Relaxed structures from a DFT study of trifluoroacetylacetone (enol) adsorbed on bare Si(100), with buckled dimers (p(2×2))

They can include metastable forms and reference structures, such as a clean host or a free molecule. Learned potentials proposed many of the starting structures, and made any amorphous part.

A slab (C5F3H21O2Si56), relaxed in r2SCAN+rVV10 with the first 32 atoms held:
87
Lattice="10.8715 0 0 0 10.8715 0 0 0 30" pbc="T T F"
H 0.814 0.797 5.007
H 6.227 0.815 5
H 1.92 1.904 5.007
H 7.338 1.927 5
H 3.515 3.532 5.007
H 8.969 3.509 5
H 4.622 4.638 5.007
H 10.08 4.62 5
H 6.25 6.233 5.007
H 0.791 6.251 5
H 7.356 7.339 5.007
H 1.903 7.362 5
H 3.533 8.945 5
H 8.951 8.968 5.007
H 4.644 10.056 5
H 10.057 10.074 5.007
Si 0 0 5.929
Si 5.436 0 5.929
Si 2.718 2.718 5.929
Si 8.154 2.718 5.929
Si 0 5.436 5.929
Si 5.436 5.436 5.929
Si 2.718 8.154 5.929
Si 8.154 8.154 5.929
Si 4.077 1.359 7.287
Si 9.513 1.359 7.287
Si 1.359 4.077 7.287
Si 6.795 4.077 7.287
Si 4.077 6.795 7.287
Si 9.513 6.795 7.287
Si 1.359 9.513 7.287
Si 6.795 9.513 7.287
Si 8.15 0.007 8.648
Si 5.478 2.677 8.641
Si 10.832 2.76 8.64
Si 8.164 5.425 8.645
Si 2.7 5.456 8.644
Si 0.046 8.109 8.645
Si 5.395 8.187 8.64
Si 2.727 10.863 8.645
Si 1.341 1.385 9.911
Si 4.091 4.064 9.893
Si 6.772 6.805 9.914
Si 9.543 9.49 9.915
Si 6.817 1.343 10.091
Si 9.503 4.102 10.089
Si 1.374 6.78 10.111
Si 4.052 9.518 10.082
Si 2.692 2.758 11.217
Si 5.406 5.447 11.231
Si 8.151 8.153 11.236
Si 0.005 0.007 11.25
Si 8.178 2.711 11.489
Si 10.864 5.434 11.516
Si 2.721 8.162 11.517
Si 5.443 10.848 11.469
Si 4.02 1.431 12.673
Si 6.725 4.126 12.721
Si 9.666 1.372 12.781
Si 1.372 3.95 12.767
Si 4.196 6.765 12.76
Si 9.515 6.952 12.775
Si 6.795 9.373 12.759
Si 1.213 9.514 12.789
Si 1.973 0.719 13.526
Si 7.442 6.196 13.512
Si 8.848 10.188 13.5
Si 4.868 3.262 13.854
Si 3.196 4.937 13.874
Si 0.426 2.317 14.236
Si 5.844 7.735 14.198
Si 10.417 8.609 14.226
F 6.199 0.95 15.488
O 2.948 5.177 15.524
C 4.921 2.935 15.769
F 7.281 2.776 15.945
O 3.753 2.119 15.986
C 6.131 2.107 16.177
C 3.956 5.183 16.442
C 4.886 4.212 16.549
H 3.328 2.441 16.791
H 3.964 7.278 16.773
H 5.638 4.344 17.318
C 3.882 6.356 17.354
F 6.115 1.783 17.482
H 2.91 6.371 17.852
H 4.671 6.333 18.102

A slab (C5F3H21O2Si56), relaxed in r2SCAN+rVV10 with the first 32 atoms held:
87
Lattice="10.8715 0 0 0 10.8715 0 0 0 30" pbc="T T F"
H 0.814 0.797 5.007
H 6.227 0.815 5
H 1.92 1.904 5.007
H 7.338 1.927 5
H 3.515 3.532 5.007
H 8.969 3.509 5
H 4.622 4.638 5.007
H 10.08 4.62 5
H 6.25 6.233 5.007
H 0.791 6.251 5
H 7.356 7.339 5.007
H 1.903 7.362 5
H 3.533 8.945 5
H 8.951 8.968 5.007
H 4.644 10.056 5
H 10.057 10.074 5.007
Si 0 0 5.929
Si 5.436 0 5.929
Si 2.718 2.718 5.929
Si 8.154 2.718 5.929
Si 0 5.436 5.929
Si 5.436 5.436 5.929
Si 2.718 8.154 5.929
Si 8.154 8.154 5.929
Si 4.077 1.359 7.287
Si 9.513 1.359 7.287
Si 1.359 4.077 7.287
Si 6.795 4.077 7.287
Si 4.077 6.795 7.287
Si 9.513 6.795 7.287
Si 1.359 9.513 7.287
Si 6.795 9.513 7.287
Si 8.143 0.01 8.645
Si 5.478 2.678 8.64
Si 10.827 2.764 8.645
Si 2.709 5.444 8.645
Si 8.174 5.418 8.644
Si 0.033 8.113 8.641
Si 5.395 8.195 8.641
Si 2.725 10.868 8.648
Si 1.336 1.389 9.914
Si 4.101 4.057 9.911
Si 6.782 6.809 9.893
Si 9.522 9.49 9.915
Si 6.819 1.349 10.088
Si 9.498 4.092 10.111
Si 1.363 6.769 10.081
Si 4.06 9.534 10.09
Si 2.724 2.722 11.25
Si 5.475 5.409 11.216
Si 8.164 8.124 11.23
Si -0.001 10.869 11.236
Si 5.428 0.024 11.488
Si 8.151 2.711 11.516
Si 0.007 5.439 11.517
Si 2.692 8.161 11.467
Si 4.147 6.737 12.669
Si 6.842 9.443 12.72
Si 9.668 1.362 12.774
Si 4.089 1.512 12.78
Si 1.359 3.93 12.788
Si 6.668 4.091 12.766
Si 9.482 6.914 12.76
Si 1.219 9.514 12.758
Si 2.036 0.694 13.503
Si 3.435 4.69 13.523
Si 8.912 10.16 13.51
Si 7.653 5.916 13.873
Si 5.976 7.585 13.851
Si 0.455 2.262 14.224
Si 5.033 3.144 14.234
Si 10.452 8.563 14.197
O 7.891 5.67 15.524
F 3.653 8.902 15.481
C 5.644 7.635 15.766
F 5.472 9.994 15.942
O 4.833 6.464 15.981
C 4.809 8.841 16.173
C 7.895 6.68 16.439
C 6.921 7.607 16.546
H 5.161 6.034 16.782
H 9.992 6.701 16.763
C 9.072 6.614 17.347
H 7.051 8.361 17.313
F 4.482 8.823 17.477
H 9.095 5.641 17.845
H 9.048 7.403 18.095

A slab (C5F3H21O2Si56), relaxed in r2SCAN+rVV10 with the first 32 atoms held:
87
Lattice="10.8715 0 0 0 10.8715 0 0 0 30" pbc="T T F"
H 0.814 0.797 5.007
H 6.227 0.815 5
H 1.92 1.904 5.007
H 7.338 1.927 5
H 3.515 3.532 5.007
H 8.969 3.509 5
H 4.622 4.638 5.007
H 10.08 4.62 5
H 6.25 6.233 5.007
H 0.791 6.251 5
H 7.356 7.339 5.007
H 1.903 7.362 5
H 3.533 8.945 5
H 8.951 8.968 5.007
H 4.644 10.056 5
H 10.057 10.074 5.007
Si 0 0 5.929
Si 5.436 0 5.929
Si 2.718 2.718 5.929
Si 8.154 2.718 5.929
Si 0 5.436 5.929
Si 5.436 5.436 5.929
Si 2.718 8.154 5.929
Si 8.154 8.154 5.929
Si 4.077 1.359 7.287
Si 9.513 1.359 7.287
Si 1.359 4.077 7.287
Si 6.795 4.077 7.287
Si 4.077 6.795 7.287
Si 9.513 6.795 7.287
Si 1.359 9.513 7.287
Si 6.795 9.513 7.287
Si 8.143 0.011 8.645
Si 5.478 2.681 8.642
Si 10.825 2.764 8.643
Si 2.71 5.445 8.647
Si 8.171 5.418 8.644
Si 0.036 8.113 8.64
Si 5.395 8.195 8.64
Si 2.725 10.865 8.646
Si 1.332 1.384 9.906
Si 4.103 4.062 9.918
Si 6.778 6.808 9.896
Si 9.525 9.488 9.912
Si 6.82 1.352 10.089
Si 9.496 4.092 10.11
Si 1.365 6.769 10.084
Si 4.061 9.533 10.09
Si 2.72 2.713 11.238
Si 5.477 5.412 11.236
Si 8.171 8.12 11.223
Si 10.87 10.869 11.235
Si 5.431 0.023 11.484
Si 8.153 2.711 11.521
Si 0.004 5.439 11.515
Si 2.694 8.162 11.472
Si 4.151 6.753 12.698
Si 6.854 9.441 12.704
Si 9.673 1.362 12.778
Si 4.082 1.505 12.77
Si 1.354 3.921 12.771
Si 6.676 4.094 12.78
Si 9.478 6.912 12.762
Si 1.216 9.512 12.758
Si 2.03 0.691 13.503
Si 3.436 4.673 13.488
Si 8.918 10.159 13.513
Si 7.653 5.921 13.894
Si 5.993 7.608 13.876
Si 0.456 2.267 14.229
Si 5.022 3.143 14.217
Si 10.456 8.558 14.199
O 7.892 5.69 15.538
F 3.757 9.075 15.54
H 4.06 6.681 15.735
C 5.704 7.748 15.801
F 5.645 10.132 15.776
O 4.899 6.638 16.215
C 4.966 9.033 16.162
C 7.942 6.724 16.429
C 7.011 7.691 16.528
H 10.042 6.628 16.737
C 9.123 6.627 17.328
H 7.181 8.443 17.288
F 4.728 9.15 17.473
H 9.085 5.679 17.87
H 9.153 7.448 18.041
